Relaxed surfaces of ZrCu6O8 (Fm-3m)

Miller indices refer to the conventional cell with roughly a = 9.2 Å. A slab's termination, or an adsorbate's site, needn't be the most stable one. Unless it was free, the lattice is the bulk crystal's, which may come from another functional.

A (111) slab (24 Cu, 32 O and 4 Zr atoms), relaxed in r2SCAN with the first 28 atoms held:
60
Lattice="6.4819 0 0 0 11.2389 0 0 0 24.1828" pbc="T T F"
O 3.326 1.883 10.521
O 0.085 7.502 10.521
Cu 4.93 2.861 10.899
Cu 1.689 8.48 10.899
Cu 3.241 0.012 10.954
Cu 1.689 2.782 11.01
Cu 0 5.631 10.954
Cu 4.93 8.402 11.01
O 0.085 3.761 11.388
O 3.326 9.38 11.388
O 4.674 2.767 12.795
O 1.433 8.386 12.795
O 3.156 0.23 12.862
O 1.808 2.669 12.934
O 6.397 5.849 12.862
O 5.049 8.288 12.934
Cu 4.793 0.992 13.546
Cu 1.552 6.611 13.546
Zr 0 3.762 13.602
Cu 3.241 3.762 13.602
Cu 0 9.382 13.602
Zr 3.241 9.382 13.602
Cu 1.552 0.913 13.658
Cu 4.793 6.533 13.658
O 6.397 1.675 14.342
O 1.808 4.856 14.27
O 3.156 7.294 14.342
O 5.049 10.475 14.27
O 1.551 0.902 7.668
O 3.206 3.922 7.714
O 4.792 6.521 7.668
O 6.447 9.542 7.714
O 5.017 0.811 7.756
O 1.776 6.43 7.756
Cu 0.042 1.858 8.315
Cu 4.856 4.722 8.282
Cu 3.283 7.477 8.315
Cu 1.615 10.341 8.282
Zr 3.275 1.885 8.371
Cu 1.633 4.674 8.377
Zr 0.034 7.504 8.371
Cu 4.874 10.293 8.377
O 5.132 2.981 9.007
O 1.891 8.6 9.007
O 1.413 2.955 9.121
O 0.019 5.332 9.074
O 4.654 8.574 9.121
O 3.26 10.952 9.074
O 4.683 4.747 14.385
O 1.442 10.366 14.385
O 0.1 3.76 16.024
O 3.34 9.38 16.024
Cu 1.799 4.75 16.211
Cu 5.04 10.369 16.211
Cu 0.087 1.806 16.281
Cu 4.911 4.729 16.321
Cu 3.328 7.426 16.281
Cu 1.67 10.349 16.321
O 0.085 0.005 16.827
O 3.326 5.625 16.827

A (110) slab (24 Cu, 32 O and 4 Zr atoms), relaxed in r2SCAN:
60
Lattice="6.4819 0 0 0 9.1814 0 0 0 28.3392" pbc="T T F"
O 3.317 5.91 7.89
O 0.092 7.675 7.862
Cu 4.924 6.826 7.951
Cu 1.779 6.913 8.074
O 1.666 1.29 9.136
Cu 3.227 0.167 9.347
O 4.795 1.276 9.276
Cu 3.311 4.742 9.314
Zr 6.474 0.003 9.409
O 4.554 7.989 9.394
O 1.902 8.022 9.648
O 3.323 3.375 10.581
Cu 1.654 2.31 10.74
O 3.119 5.939 10.845
Cu 4.916 2.291 10.867
Cu 4.766 6.918 10.969
Cu 1.543 6.925 11.138
O 0.07 1.293 11.177
O 6.386 7.916 11.176
O 1.471 3.252 12.414
Zr 3.241 4.53 12.524
Cu 6.475 4.493 12.527
O 5.077 5.797 12.486
Cu 6.468 0.025 12.595
O 5.002 3.228 12.56
O 1.385 5.796 12.677
O 6.404 1.282 14.03
O 0.079 7.893 13.996
Cu 1.576 2.256 14.079
Cu 4.947 6.841 14.123
Cu 4.775 2.251 14.217
O 3.161 3.302 14.343
O 3.318 5.872 14.309
Cu 1.665 6.846 14.26
O 1.855 1.205 15.662
Cu 3.255 4.615 15.744
O 4.72 7.819 15.779
Cu 3.248 9.083 15.812
Zr 6.481 9.121 15.815
O 4.646 1.207 15.853
O 1.769 7.843 15.925
Cu 1.697 2.335 17.201
O 3.336 3.325 17.163
O 3.17 5.884 17.162
Cu 4.956 2.328 17.371
O 0.122 1.348 17.494
Cu 4.806 6.882 17.472
Cu 1.586 6.901 17.598
O 6.4 7.966 17.757
O 1.338 3.432 18.691
O 5.169 3.399 18.945
Zr 3.249 4.594 18.93
Cu 6.412 0.151 19.025
Cu 0.014 4.758 18.992
O 4.928 5.867 19.063
O 1.575 5.881 19.204
Cu 1.462 2.323 20.264
O 6.405 1.319 20.449
Cu 4.799 2.236 20.388
O 3.149 3.084 20.477

A (331) slab (60 Cu, 80 O and 10 Zr atoms), relaxed in r2SCAN with the first 58 atoms held:
150
Lattice="6.4819 0 0 0 28.2965 0 0 0 25.2556" pbc="T T F"
Cu 4.793 4.863 10.964
Cu 3.241 11.921 11.03
Cu 1.552 19.011 10.964
Cu 0 26.069 11.03
Cu 1.552 4.831 11.097
Cu 4.793 18.98 11.097
O 6.397 5.794 11.446
O 3.156 19.942 11.446
O 1.433 1.016 11.706
O 4.674 15.165 11.706
O 5.049 0.978 11.872
O 1.808 15.126 11.872
O 0.085 8.283 12.032
Cu 1.689 9.331 12.015
O 3.326 22.431 12.032
Cu 4.93 23.479 12.015
Cu 0 2.241 12.082
Zr 3.241 2.241 12.082
Cu 4.93 9.3 12.148
O 3.326 10.348 12.132
Zr 0 16.39 12.082
Cu 3.241 16.39 12.082
Cu 1.689 23.448 12.148
O 0.085 24.497 12.132
O 5.049 3.505 12.292
O 1.808 17.654 12.292
O 1.433 3.466 12.458
O 4.674 17.615 12.458
O 3.156 12.837 12.718
O 6.397 26.986 12.718
Cu 0 6.71 13.134
Cu 4.793 13.8 13.067
Cu 3.241 20.858 13.134
Cu 1.552 27.948 13.067
Cu 1.552 13.769 13.2
Cu 4.793 27.917 13.2
O 3.156 0.583 13.549
O 6.397 14.731 13.549
O 1.433 9.954 13.81
O 4.674 24.102 13.81
O 5.049 9.915 13.975
O 1.808 24.063 13.975
O 3.326 3.072 14.135
Cu 4.93 4.12 14.119
O 0.085 17.22 14.135
Cu 1.689 18.268 14.119
O 0.085 5.137 14.235
Cu 0 11.179 14.185
Zr 3.241 11.179 14.185
O 3.326 19.286 14.235
Zr 0 25.327 14.185
Cu 3.241 25.327 14.185
Cu 1.689 4.089 14.252
Cu 4.93 18.237 14.252
O 5.049 12.443 14.395
O 1.808 26.591 14.395
O 1.433 12.404 14.561
O 4.674 26.552 14.561
O 1.462 11.565 7.591
O 4.703 25.713 7.591
O 5.071 11.548 7.676
O 1.831 25.696 7.676
O 3.34 4.459 7.79
O 0.099 18.607 7.79
Cu 0.027 12.749 7.878
Cu 3.268 26.897 7.878
Cu 4.946 5.322 8.075
Zr 3.265 12.618 8.125
O 5.045 13.934 8.101
Cu 1.705 19.47 8.075
Zr 0.024 26.766 8.125
O 1.804 28.082 8.101
Cu 1.806 5.39 8.199
O 0.114 6.116 8.17
O 1.494 13.915 8.186
Cu 5.047 19.538 8.199
O 3.355 20.264 8.17
O 4.735 28.064 8.186
O 6.455 9.092 8.51
O 3.214 23.241 8.51
Cu 1.542 10.111 8.837
Cu 4.783 24.259 8.837
Cu 3.329 3.028 8.936
Cu 4.919 10.093 8.922
Cu 0.088 17.176 8.936
Cu 1.678 24.242 8.922
O 3.23 10.969 9.365
O 6.471 25.117 9.365
O 4.599 6.308 9.679
O 1.358 20.457 9.679
Zr 0.019 7.497 9.827
Zr 3.26 21.645 9.827
Cu 1.7 0.425 9.882
O 1.897 6.283 9.92
Cu 4.941 14.574 9.882
O 5.138 20.431 9.92
Cu 4.894 0.386 9.986
O 3.331 1.475 9.969
O 3.306 13.526 9.989
Cu 1.653 14.534 9.986
O 0.09 15.624 9.969
O 0.065 27.675 9.989
Cu 3.266 7.559 10.054
Cu 0.025 21.708 10.054
O 1.828 8.781 10.192
O 5.069 22.929 10.192
O 4.706 8.751 10.323
O 1.465 22.899 10.323
O 3.138 3.93 10.642
O 6.379 18.078 10.642
O 6.402 7.682 14.759
O 3.161 21.83 14.759
Cu 3.235 1.564 15.322
Cu 1.536 8.639 15.27
Cu 6.476 15.713 15.322
Cu 4.777 22.787 15.27
Cu 4.843 8.608 15.398
Cu 1.602 22.756 15.398
O 4.569 4.98 15.758
O 3.178 9.649 15.767
O 1.328 19.128 15.758
O 6.419 23.797 15.767
O 1.918 4.891 15.976
O 5.159 19.039 15.976
Zr 0.002 6.048 16.217
Cu 4.96 13.277 16.16
Zr 3.243 20.196 16.217
Cu 1.72 27.425 16.16
Cu 3.247 6.22 16.306
Cu 1.647 13.321 16.274
Cu 0.006 20.368 16.306
Cu 4.888 27.47 16.274
O 0.044 14.138 16.351
O 3.285 28.287 16.351
O 1.677 7.288 16.583
O 4.918 21.436 16.583
O 4.811 7.271 16.741
O 1.57 21.419 16.741
Cu 3.259 11.109 16.85
Cu 0.018 25.257 16.85
O 3.315 12.908 16.932
O 0.074 27.056 16.932
O 3.171 2.589 16.976
Cu 4.7 3.571 17.047
O 6.412 16.737 16.976
Cu 1.459 17.719 17.047
Cu 1.568 3.458 17.144
Cu 4.809 17.606 17.144
O 6.395 4.255 17.425
O 3.154 18.403 17.425

A (311) slab (48 Cu, 64 O and 8 Zr atoms), relaxed in r2SCAN with the first 42 atoms held:
120
Lattice="11.2389 0 0 -3.7622 12.4166 0 0 0 26.0571" pbc="T T F"
O 3.968 1.235 11.304
O 2.087 7.443 11.304
Cu 0.98 3.675 11.53
Cu -0.901 9.884 11.53
Zr 1.881 0.559 11.617
Cu 7.501 0.559 11.617
Cu 6.521 3.58 11.588
Zr 0 6.767 11.617
Cu 5.619 6.767 11.617
Cu 4.639 9.788 11.588
O 9.152 6.181 12.076
O 7.271 12.389 12.076
O 6.407 1.877 12.491
O 4.526 8.085 12.491
O 0.886 2.191 12.738
O 0.002 4.834 12.701
O -0.995 8.4 12.738
O -1.88 11.043 12.701
Cu 10.35 1.488 13.029
Cu 9.37 4.509 12.999
Cu 8.469 7.697 13.029
Cu 7.489 10.718 12.999
Cu 4.651 1.393 13.087
Cu 2.77 7.601 13.087
O 8.594 0.737 13.188
O 7.499 4.095 13.153
O 6.713 6.946 13.188
O 5.618 10.304 13.153
O 2.876 0.815 13.581
O 0.995 7.023 13.581
O 9.588 2.926 14.068
O 7.707 9.135 14.068
Cu 6.599 5.367 14.294
Cu 4.718 11.575 14.294
Cu 1.881 2.251 14.382
Zr 7.501 2.251 14.382
Cu 0.901 5.272 14.352
Cu 0 8.459 14.382
Zr 5.619 8.459 14.382
Cu -0.98 11.48 14.352
O 5.413 1.664 14.84
O 3.532 7.873 14.84
O 6.953 0.499 7.706
O 6.018 3.336 7.651
O 5.483 6.826 7.812
O 4.885 9.636 7.808
O 0.413 3.496 8.049
O -1.666 9.641 8.089
Cu 6.58 10.363 8.052
Cu 2.128 4.031 8.264
Cu 0.05 10.261 8.342
O 5.837 11.978 8.552
Zr 5.875 5.04 8.708
Cu 6.293 1.888 8.768
O 7.904 5.193 8.761
Zr 3.813 11.406 8.772
Cu 0.637 1.914 8.932
Cu 4.695 8.092 8.863
Cu -2.411 11.075 8.909
Cu -0.317 4.894 8.964
Cu -1.37 8.09 9.003
O 3.58 4.478 9.244
O 1.663 10.635 9.152
O 0.732 0.212 9.7
O -1.197 6.363 9.734
O 6.464 0.499 10.042
O 5.641 3.117 10.015
O 4.593 6.668 10.049
O 3.751 9.303 9.971
Cu 3.779 2.828 10.24
Cu 2.851 5.975 10.248
Cu 1.896 9.003 10.192
Cu 0.956 12.17 10.236
Cu 6.464 12.133 10.327
O 1.9 2.428 10.383
O 1.073 5.253 10.399
Cu 8.385 5.782 10.362
O 0.009 8.603 10.366
O -0.79 11.455 10.456
O 4.69 11.549 10.811
O 6.647 5.356 10.85
O 0.806 3.601 15.233
O -1.061 9.792 15.254
O 7.506 0.341 15.502
O 6.572 3.868 15.537
O 5.676 6.558 15.499
O 4.524 10.105 15.474
Cu -0.886 3.014 15.773
Cu 4.731 3.163 15.836
Cu 3.793 6.167 15.795
Cu 2.798 9.347 15.841
Cu 8.36 9.367 15.826
Cu 1.872 12.37 15.82
O 3.009 2.313 15.912
O 1.908 5.835 15.857
O 1.095 8.49 15.929
O -0.002 12.047 15.873
O 6.555 8.909 16.338
O 8.677 2.49 16.354
Cu 8.97 0.534 16.731
Cu 5.842 10.713 16.71
Cu 8.071 4.27 16.772
O 3.875 4.539 16.775
Cu 7.108 7.16 16.774
O 1.92 10.725 16.831
Cu 0.976 6.965 17.025
Cu 2.956 0.833 17.058
Zr -0.061 10.041 17.109
Zr 1.81 3.951 17.17
O -0.151 2.954 17.419
O 8.353 5.969 17.355
O -2.223 9.549 17.6
O 6.728 12.139 17.621
Cu -2.022 7.614 17.699
Cu 0.426 1.228 17.883
Cu -2.741 11.427 17.936
O -0.165 8.096 17.975
O 1.088 5.502 18.119
O -0.901 11.713 18.145
O 2.094 2.022 18.205

A (110) slab with O added as an adsorbate (24 Cu, 33 O and 4 Zr atoms, net moment 2 μB), relaxed in r2SCAN with the first 30 atoms held:
61
Lattice="6.4819 0 0 0 9.1814 0 0 0 28.3392" pbc="T T F"
O 3.317 5.91 6.64
O 0.092 7.675 6.612
Cu 4.924 6.826 6.701
Cu 1.779 6.913 6.824
O 1.666 1.29 7.886
O 4.795 1.276 8.026
Cu 3.227 0.167 8.097
Cu 3.311 4.742 8.064
O 4.554 7.989 8.144
Zr 6.474 0.003 8.159
O 1.902 8.022 8.398
O 3.323 3.375 9.331
Cu 1.654 2.31 9.49
Cu 4.916 2.291 9.617
O 3.119 5.939 9.595
Cu 4.766 6.918 9.718
O 0.07 1.293 9.927
Cu 1.543 6.925 9.888
O 6.386 7.916 9.926
O 1.471 3.252 11.164
O 5.077 5.797 11.236
Cu 6.468 0.025 11.345
O 5.002 3.228 11.31
Zr 3.241 4.53 11.274
Cu 6.475 4.493 11.277
O 1.385 5.796 11.427
O 0.079 7.893 12.746
O 6.404 1.282 12.78
Cu 1.576 2.256 12.829
Cu 4.947 6.841 12.873
Cu 4.773 2.243 12.957
Cu 1.663 6.847 13.01
O 3.159 3.297 13.089
O 3.317 5.866 13.064
O 1.86 1.215 14.426
Cu 3.237 4.601 14.493
O 4.703 7.813 14.523
O 4.628 1.197 14.568
Cu 3.239 9.08 14.583
Zr 6.458 9.122 14.584
O 1.761 7.848 14.671
Cu 1.642 2.337 15.922
O 3.273 3.293 15.904
O 3.148 5.868 15.912
O 0.124 1.37 16.194
Cu 4.874 2.23 16.17
Cu 4.78 6.867 16.213
Cu 1.552 6.884 16.318
O 6.378 7.927 16.483
O 1.261 3.448 17.37
O 4.267 0.632 17.7
O 5.126 3.437 17.674
Zr 3.201 4.564 17.668
Cu 6.424 4.739 17.691
Cu 6.075 0.055 17.803
O 4.907 5.851 17.814
O 1.48 5.848 17.903
Cu 1.326 2.293 18.926
Cu 4.587 2.018 18.958
O 3.021 3.046 19.145
O 6.329 1.284 19.211

A (110) slab with O added as an adsorbate (24 Cu, 33 O and 4 Zr atoms), relaxed in r2SCAN with the first 30 atoms held:
61
Lattice="6.4819 0 0 0 9.1814 0 0 0 28.3392" pbc="T T F"
O 3.317 5.91 6.64
O 0.092 7.675 6.612
Cu 4.924 6.826 6.701
Cu 1.779 6.913 6.824
O 1.666 1.29 7.886
O 4.795 1.276 8.026
Cu 3.227 0.167 8.097
Cu 3.311 4.742 8.064
O 4.554 7.989 8.144
Zr 6.474 0.003 8.159
O 1.902 8.022 8.398
O 3.323 3.375 9.331
Cu 1.654 2.31 9.49
Cu 4.916 2.291 9.617
O 3.119 5.939 9.595
Cu 4.766 6.918 9.718
O 0.07 1.293 9.927
Cu 1.543 6.925 9.888
O 6.386 7.916 9.926
O 1.471 3.252 11.164
O 5.077 5.797 11.236
Cu 6.468 0.025 11.345
O 5.002 3.228 11.31
Zr 3.241 4.53 11.274
Cu 6.475 4.493 11.277
O 1.385 5.796 11.427
O 0.079 7.893 12.746
O 6.404 1.282 12.78
Cu 1.576 2.256 12.829
Cu 4.947 6.841 12.873
Cu 4.78 2.262 12.972
Cu 1.673 6.854 13.001
O 3.16 3.299 13.095
O 3.321 5.862 13.065
O 1.833 1.246 14.45
Cu 3.248 4.602 14.506
O 4.701 7.853 14.498
O 4.657 1.235 14.617
O 1.786 7.874 14.645
Cu 3.244 9.125 14.561
Zr 6.479 9.137 14.558
O 3.321 3.313 15.942
O 3.183 5.907 15.9
Cu 1.706 2.269 16.064
Cu 4.838 6.824 16.141
Cu 4.924 2.262 16.201
O 0.109 1.285 16.308
Cu 1.559 6.849 16.263
O 6.4 7.901 16.442
O 5.027 5.699 17.639
O 1.464 3.19 17.704
Zr 3.247 4.597 17.677
Cu 6.441 0 17.779
Cu 0.021 4.512 17.78
O 1.494 5.744 17.789
O 5.085 3.192 17.858
Cu 1.495 2.041 19.22
O 6.452 1.037 19.293
Cu 4.896 1.996 19.305
O 3.206 4.098 19.729
O 3.201 2.647 19.752

A (110) slab with O added as an adsorbate (24 Cu, 33 O and 4 Zr atoms, net moment 2 μB), relaxed in r2SCAN with the first 30 atoms held:
61
Lattice="6.4819 0 0 0 9.1814 0 0 0 28.3392" pbc="T T F"
O 3.317 5.91 6.64
O 0.092 7.675 6.612
Cu 4.924 6.826 6.701
Cu 1.779 6.913 6.824
O 1.666 1.29 7.886
O 4.795 1.276 8.026
Cu 3.227 0.167 8.097
Cu 3.311 4.742 8.064
O 4.554 7.989 8.144
Zr 6.474 0.003 8.159
O 1.902 8.022 8.398
O 3.323 3.375 9.331
Cu 1.654 2.31 9.49
Cu 4.916 2.291 9.617
O 3.119 5.939 9.595
Cu 4.766 6.918 9.718
O 0.07 1.293 9.927
Cu 1.543 6.925 9.888
O 6.386 7.916 9.926
O 1.471 3.252 11.164
O 5.077 5.797 11.236
Cu 6.468 0.025 11.345
O 5.002 3.228 11.31
Zr 3.241 4.53 11.274
Cu 6.475 4.493 11.277
O 1.385 5.796 11.427
O 0.079 7.893 12.746
O 6.404 1.282 12.78
Cu 1.576 2.256 12.829
Cu 4.947 6.841 12.873
Cu 4.793 2.274 12.945
Cu 1.674 6.872 12.984
O 3.156 3.31 13.093
O 3.314 5.868 13.057
O 4.613 8.05 14.247
O 1.745 1.268 14.504
Cu 3.201 4.631 14.495
Cu 3.197 0.028 14.564
O 4.614 1.337 14.578
O 1.806 7.879 14.62
Zr 6.348 9.07 14.652
O 3.227 3.324 15.923
O 3.148 5.902 15.906
Cu 1.564 2.325 16.051
Cu 4.837 2.362 16.101
Cu 1.604 6.864 16.169
O 0.014 7.739 16.261
O 6.452 1.378 16.357
O 4.334 9.14 17.189
Cu 4.938 7.468 17.287
O 1.303 3.466 17.537
O 5.074 3.429 17.631
Zr 3.185 4.683 17.614
Cu 6.415 4.75 17.749
O 1.435 5.934 17.769
Cu 5.66 0.801 18.072
O 4.909 5.822 18.076
Cu 1.439 2.655 19.272
Cu 4.757 2.707 19.428
O 3.095 3.496 19.416
O 6.352 1.765 19.515

A (110) slab with O added as an adsorbate (24 Cu, 33 O and 4 Zr atoms, net moment 0.1 μB), relaxed in r2SCAN with the first 30 atoms held:
61
Lattice="6.4819 0 0 0 9.1814 0 0 0 28.3392" pbc="T T F"
O 3.317 5.91 6.64
O 0.092 7.675 6.612
Cu 4.924 6.826 6.701
Cu 1.779 6.913 6.824
O 1.666 1.29 7.886
O 4.795 1.276 8.026
Cu 3.227 0.167 8.097
Cu 3.311 4.742 8.064
O 4.554 7.989 8.144
Zr 6.474 0.003 8.159
O 1.902 8.022 8.398
O 3.323 3.375 9.331
Cu 1.654 2.31 9.49
Cu 4.916 2.291 9.617
O 3.119 5.939 9.595
Cu 4.766 6.918 9.718
O 0.07 1.293 9.927
Cu 1.543 6.925 9.888
O 6.386 7.916 9.926
O 1.471 3.252 11.164
O 5.077 5.797 11.236
Cu 6.468 0.025 11.345
O 5.002 3.228 11.31
Zr 3.241 4.53 11.274
Cu 6.475 4.493 11.277
O 1.385 5.796 11.427
O 0.079 7.893 12.746
O 6.404 1.282 12.78
Cu 1.576 2.256 12.829
Cu 4.947 6.841 12.873
Cu 4.763 2.241 12.946
Cu 1.663 6.839 13.006
O 3.155 3.312 13.087
O 3.322 5.873 13.071
O 1.837 1.2 14.42
O 4.625 1.166 14.54
Cu 3.28 4.619 14.514
O 4.716 7.799 14.555
Zr 0.01 9.139 14.567
Cu 3.235 9.071 14.562
O 1.787 7.822 14.664
O 3.265 3.302 15.844
Cu 1.652 2.339 15.983
Cu 4.909 2.347 16.009
O 3.325 5.889 15.961
O 0.054 1.328 16.237
Cu 4.888 6.855 16.196
Cu 1.67 6.86 16.308
O 6.429 7.916 16.459
O 5.254 3.534 17.384
O 1.331 3.44 17.552
Cu 0.06 4.778 17.62
Cu 6.275 0.097 17.762
Zr 3.302 4.412 17.835
O 5.099 5.953 17.752
O 1.564 5.856 17.858
O 3.227 2.079 18.314
Cu 1.461 1.941 18.758
O 6.254 1.283 19.145
Cu 4.821 2.508 19.299
O 3.947 4.09 19.645

A (110) slab with O added as an adsorbate (24 Cu, 33 O and 4 Zr atoms), relaxed in r2SCAN with the first 30 atoms held:
61
Lattice="6.4819 0 0 0 9.1814 0 0 0 28.3392" pbc="T T F"
O 3.317 5.91 6.64
O 0.092 7.675 6.612
Cu 4.924 6.826 6.701
Cu 1.779 6.913 6.824
O 1.666 1.29 7.886
O 4.795 1.276 8.026
Cu 3.227 0.167 8.097
Cu 3.311 4.742 8.064
O 4.554 7.989 8.144
Zr 6.474 0.003 8.159
O 1.902 8.022 8.398
O 3.323 3.375 9.331
Cu 1.654 2.31 9.49
Cu 4.916 2.291 9.617
O 3.119 5.939 9.595
Cu 4.766 6.918 9.718
O 0.07 1.293 9.927
Cu 1.543 6.925 9.888
O 6.386 7.916 9.926
O 1.471 3.252 11.164
O 5.077 5.797 11.236
Cu 6.468 0.025 11.345
O 5.002 3.228 11.31
Zr 3.241 4.53 11.274
Cu 6.475 4.493 11.277
O 1.385 5.796 11.427
O 0.079 7.893 12.746
O 6.404 1.282 12.78
Cu 1.576 2.256 12.829
Cu 4.947 6.841 12.873
Cu 4.781 2.259 12.97
Cu 1.672 6.854 12.999
O 3.162 3.293 13.091
O 3.321 5.862 13.059
O 1.826 1.243 14.456
Cu 3.253 4.595 14.494
O 4.702 7.855 14.497
O 4.657 1.234 14.615
O 1.79 7.872 14.639
Zr 0.004 9.148 14.566
Cu 3.244 9.127 14.557
O 3.323 3.321 15.94
O 3.192 5.902 15.875
Cu 1.7 2.272 16.081
Cu 4.83 6.854 16.146
Cu 4.923 2.272 16.192
O 0.087 1.294 16.336
Cu 1.583 6.866 16.267
O 6.415 7.9 16.429
O 1.444 3.26 17.667
Cu 0.037 4.603 17.745
Zr 3.263 4.623 17.663
O 4.997 5.78 17.684
O 5.108 3.251 17.782
O 1.543 5.809 17.839
Cu 6.458 9.165 17.791
O 6.448 0.586 19.496
Cu 1.622 2.772 19.516
Cu 4.851 2.767 19.588
O 3.238 3.651 19.588
O 0.004 1.957 19.925

A (110) slab with OH added as an adsorbate (24 Cu, 1 H, 33 O and 4 Zr atoms, net moment 1 μB), relaxed in r2SCAN with the first 30 atoms held:
62
Lattice="6.4819 0 0 0 9.1814 0 0 0 28.3392" pbc="T T F"
O 3.317 5.91 6.64
O 0.092 7.675 6.612
Cu 4.924 6.826 6.701
Cu 1.779 6.913 6.824
O 1.666 1.29 7.886
O 4.795 1.276 8.026
Cu 3.227 0.167 8.097
Cu 3.311 4.742 8.064
O 4.554 7.989 8.144
Zr 6.474 0.003 8.159
O 1.902 8.022 8.398
O 3.323 3.375 9.331
Cu 1.654 2.31 9.49
Cu 4.916 2.291 9.617
O 3.119 5.939 9.595
Cu 4.766 6.918 9.718
O 0.07 1.293 9.927
Cu 1.543 6.925 9.888
O 6.386 7.916 9.926
O 1.471 3.252 11.164
O 5.077 5.797 11.236
Cu 6.468 0.025 11.345
O 5.002 3.228 11.31
Zr 3.241 4.53 11.274
Cu 6.475 4.493 11.277
O 1.385 5.796 11.427
O 0.079 7.893 12.746
O 6.404 1.282 12.78
Cu 1.576 2.256 12.829
Cu 4.947 6.841 12.873
Cu 4.777 2.254 12.973
Cu 1.667 6.847 13.009
O 3.162 3.301 13.095
O 3.319 5.87 13.06
O 1.858 1.21 14.412
Cu 3.258 4.611 14.496
O 4.718 7.828 14.523
O 4.651 1.22 14.618
Zr 0.001 9.125 14.559
Cu 3.252 9.094 14.562
O 1.772 7.85 14.671
O 3.355 3.328 15.928
O 3.164 5.89 15.9
Cu 1.712 2.327 15.963
O 0.128 1.338 16.246
Cu 4.958 2.309 16.167
Cu 4.805 6.877 16.21
Cu 1.577 6.894 16.337
O 6.397 7.956 16.501
O 1.34 3.4 17.465
Zr 3.25 4.608 17.678
Cu 6.409 0.141 17.761
O 5.143 3.335 17.792
Cu 0.012 4.713 17.79
O 4.936 5.837 17.783
O 1.559 5.861 17.932
Cu 1.484 2.315 19.044
O 6.4 1.337 19.15
Cu 4.722 2.174 19.166
O 3.134 3.14 19.224
O 4.038 0.978 20.303
H 4.758 0.391 20.566

A (110) slab with OH added as an adsorbate (24 Cu, 1 H, 33 O and 4 Zr atoms, net moment 0.7 μB), relaxed in r2SCAN with the first 30 atoms held:
62
Lattice="6.4819 0 0 0 9.1814 0 0 0 28.3392" pbc="T T F"
O 3.317 5.91 6.64
O 0.092 7.675 6.612
Cu 4.924 6.826 6.701
Cu 1.779 6.913 6.824
O 1.666 1.29 7.886
O 4.795 1.276 8.026
Cu 3.227 0.167 8.097
Cu 3.311 4.742 8.064
O 4.554 7.989 8.144
Zr 6.474 0.003 8.159
O 1.902 8.022 8.398
O 3.323 3.375 9.331
Cu 1.654 2.31 9.49
Cu 4.916 2.291 9.617
O 3.119 5.939 9.595
Cu 4.766 6.918 9.718
O 0.07 1.293 9.927
Cu 1.543 6.925 9.888
O 6.386 7.916 9.926
O 1.471 3.252 11.164
O 5.077 5.797 11.236
Cu 6.468 0.025 11.345
O 5.002 3.228 11.31
Zr 3.241 4.53 11.274
Cu 6.475 4.493 11.277
O 1.385 5.796 11.427
O 0.079 7.893 12.746
O 6.404 1.282 12.78
Cu 1.576 2.256 12.829
Cu 4.947 6.841 12.873
Cu 4.774 2.258 12.961
Cu 1.677 6.845 12.998
O 3.158 3.304 13.102
O 3.324 5.846 13.089
O 1.838 1.238 14.444
O 4.69 7.844 14.494
Cu 3.243 9.118 14.545
O 4.643 1.221 14.586
Cu 3.254 4.587 14.55
O 1.803 7.863 14.627
Zr 0.001 9.141 14.551
O 3.301 3.297 15.939
Cu 1.677 2.34 16.019
O 3.207 5.862 15.973
Cu 4.909 2.324 16.12
Cu 4.846 6.816 16.121
Cu 1.581 6.836 16.228
O 0.087 1.335 16.258
O 6.413 7.914 16.395
O 1.35 3.362 17.611
O 5.082 5.792 17.64
Cu 6.44 0.019 17.725
O 5.173 3.349 17.709
Cu 0.01 4.626 17.667
O 1.41 5.808 17.763
Zr 3.247 4.615 17.966
Cu 1.524 2.043 18.986
Cu 4.877 2.023 19.053
O 3.203 2.713 19.081
O 6.455 1.108 19.196
O 3.435 5.386 19.76
H 3.953 6.132 20.065
